Relaxed surfaces of AgLa3 (Pm-3m)

Miller indices refer to the conventional cell with roughly a = 5.1 Å. A slab's termination, or an adsorbate's site, needn't be the most stable one. Unless it was free, the lattice is the bulk crystal's, which may come from another functional.

A (110) slab (8 Ag and 24 La atoms), relaxed in r2SCAN+rVV10 with the first 12 atoms held:
32
Lattice="7.0108 0 0 0 9.9148 0 0 0 29.6616" pbc="T T F"
La 0 0 13.078
Ag 3.505 0 13.078
La 0 4.957 13.078
Ag 3.505 4.957 13.078
La 1.753 2.479 14.831
La 5.258 2.479 14.831
La 1.753 7.436 14.831
La 5.258 7.436 14.831
Ag 0 0 16.583
La 3.505 0 16.583
Ag 0 4.957 16.583
La 3.505 4.957 16.583
La 6.995 2.479 8.386
La 6.995 7.436 8.386
La 3.506 0 9.067
La 3.506 4.957 9.067
Ag 7.001 0 10.049
Ag 7.001 4.957 10.049
La 1.976 2.479 11.363
La 5.017 2.479 11.376
La 1.976 7.436 11.363
La 5.017 7.436 11.376
La 1.511 2.479 18.286
La 5.482 2.479 18.299
La 1.511 7.436 18.286
La 5.482 7.436 18.299
Ag 3.496 0 19.612
Ag 3.496 4.957 19.612
La 0 0 20.595
La 0 4.957 20.595
La 3.49 2.479 21.276
La 3.49 7.436 21.276

A (110) slab (4 Ag and 12 La atoms), relaxed in r2SCAN+rVV10 with the first 8 atoms held:
16
Lattice="4.9574 0 0 0 7.0108 0 0 0 27.9089" pbc="T T F"
La 2.479 1.753 11.325
La 2.479 5.258 11.325
Ag 0 0 13.078
La 0 3.505 13.078
La 2.479 1.753 14.831
La 2.479 5.258 14.831
La 0 0 16.583
Ag 0 3.505 16.583
La 2.479 1.933 7.886
La 2.479 5.077 7.886
Ag 0 3.505 9.547
La 0 0 9.666
La 2.479 1.957 18.329
La 2.479 5.054 18.329
Ag 0 0 19.604
La 0 3.505 20.339

A (100) slab (3 Ag and 9 La atoms), relaxed in r2SCAN+rVV10 with the first 4 atoms held:
12
Lattice="4.9574 0 0 0 4.9574 0 0 0 28.0335" pbc="T T F"
Ag 0 0 12.777
La 2.479 2.479 12.777
La 2.479 0 15.256
La 0 2.479 15.256
La 2.479 2.479 7.567
Ag 0 0 8.19
La 2.479 0 10.308
La 0 2.479 10.308
La 2.479 2.479 17.715
Ag 0 0 17.837
La 2.479 0 20.216
La 0 2.479 20.216

A (211) slab (7 Ag and 21 La atoms), relaxed in r2SCAN+rVV10 with the first 10 atoms held:
28
Lattice="7.0108 0 0 0 8.5864 0 0 0 29.8069" pbc="T T F"
Ag 0 5.724 12.88
La 3.505 5.724 12.88
La 1.753 0 13.892
La 5.258 0 13.892
La 0 2.862 14.903
Ag 3.505 2.862 14.903
La 1.753 5.724 15.915
La 5.258 5.724 15.915
Ag 0 0 16.927
La 3.505 0 16.927
La 5.15 8.397 8.313
La 2.631 1.853 8.594
La 2.01 5.968 9.095
Ag 6.542 2.383 9.181
La 5.514 5.219 9.939
Ag 3.68 8.093 10.932
La 0.466 8.266 10.91
La 4.474 2.37 11.745
La 1.256 3.293 11.653
La 4.474 3.355 18.062
La 1.256 2.432 18.154
La 0.466 6.045 18.897
Ag 3.68 6.218 18.875
La 5.514 0.505 19.868
Ag 6.542 3.341 20.626
La 2.01 8.343 20.712
La 2.631 3.871 21.212
La 5.15 5.914 21.494

A (221) slab (7 Ag and 21 La atoms), relaxed in r2SCAN+rVV10 with the first 10 atoms held:
28
Lattice="7.0108 0 0 3.5054 10.5162 0 0 0 27.2072" pbc="T T F"
Ag 3.505 8.179 11.951
La 7.011 8.179 11.951
La 1.753 5.258 12.777
La 5.258 5.258 12.777
La 3.505 2.337 13.604
Ag 7.011 2.337 13.604
La 5.258 9.932 14.43
La 8.763 9.932 14.43
La 3.505 7.011 15.256
Ag 7.011 7.011 15.256
La 3.536 1.866 8.403
La 3.717 10.01 8.541
Ag 7.034 9.405 9.142
La 5.205 6.492 9.419
La 9.065 6.905 9.384
La 7.232 3.366 9.886
Ag 3.561 3.863 10.543
La 5.187 0.88 11.239
La 1.447 0.455 11.304
La 1.447 4.218 15.903
La 5.187 3.794 15.969
Ag 3.561 0.81 16.665
La 7.232 1.308 17.321
La 5.56 8.285 17.823
La 8.71 8.698 17.788
Ag 3.528 5.785 18.066
La 7.222 5.18 18.666
La 3.536 2.808 18.804

A (111) slab (5 Ag and 15 La atoms), relaxed in r2SCAN+rVV10 with the first 4 atoms held:
20
Lattice="7.0108 0 0 3.5054 6.0715 0 0 0 27.0886" pbc="T T F"
Ag 0 0 13.544
La 3.505 0 13.544
La 1.753 3.036 13.544
La 5.258 3.036 13.544
La 1.877 1.084 7.8
La 5.134 1.084 7.8
La 3.505 3.904 7.8
Ag 7.011 4.048 8.183
Ag 3.505 2.024 10.657
La 7.011 1.978 10.676
La 5.219 5.082 10.676
La 8.803 5.082 10.676
La 1.713 0.989 16.412
La 5.297 0.989 16.412
Ag 7.011 4.048 16.432
La 3.505 4.093 16.412
Ag 3.505 2.024 18.906
La 7.011 2.167 19.289
La 5.382 4.988 19.289
La 8.639 4.988 19.289

A (310) slab (14 Ag and 42 La atoms), relaxed in r2SCAN+rVV10 with the first 20 atoms held:
56
Lattice="9.9148 0 0 0 15.6766 0 0 0 26.6136" pbc="T T F"
La 2.479 2.351 11.739
La 7.436 2.351 11.739
La 2.479 10.19 11.739
La 7.436 10.19 11.739
La 0 0 12.523
La 4.957 0 12.523
Ag 0 7.838 12.523
Ag 4.957 7.838 12.523
La 2.479 5.487 13.307
La 7.436 5.487 13.307
La 2.479 13.325 13.307
La 7.436 13.325 13.307
Ag 0 3.135 14.091
Ag 4.957 3.135 14.091
La 0 10.974 14.091
La 4.957 10.974 14.091
La 2.479 0.784 14.874
La 7.436 0.784 14.874
La 2.479 8.622 14.874
La 7.436 8.622 14.874
Ag 0 5.779 8.246
La 2.285 3.231 8.408
La 7.63 3.231 8.408
La 0 14.632 8.452
La 2.329 11.952 9.153
La 7.585 11.952 9.153
La 0 8.953 9.593
Ag 4.957 1.851 9.695
La 2.72 6.778 9.73
La 7.194 6.778 9.73
La 2.993 14.978 9.723
La 6.922 14.978 9.723
Ag 0 1.661 9.778
La 4.957 9.362 9.896
La 4.957 4.793 10.892
Ag 4.957 12.563 11.034
La 0 4.869 11.078
Ag 0 12.72 11.136
La 4.957 6.105 15.535
Ag 4.957 13.93 15.478
Ag 0 14.087 15.579
La 0 6.181 15.721
La 0 1.612 16.717
Ag 4.957 9.313 16.835
La 2.237 4.195 16.884
La 7.678 4.195 16.884
Ag 0 9.122 16.919
La 1.964 11.672 16.891
La 7.95 11.672 16.891
La 4.957 2.02 17.021
La 2.628 14.698 17.461
La 7.287 14.698 17.461
La 2.673 7.743 18.206
La 7.242 7.743 18.206
La 4.957 12.018 18.162
Ag 4.957 5.195 18.368
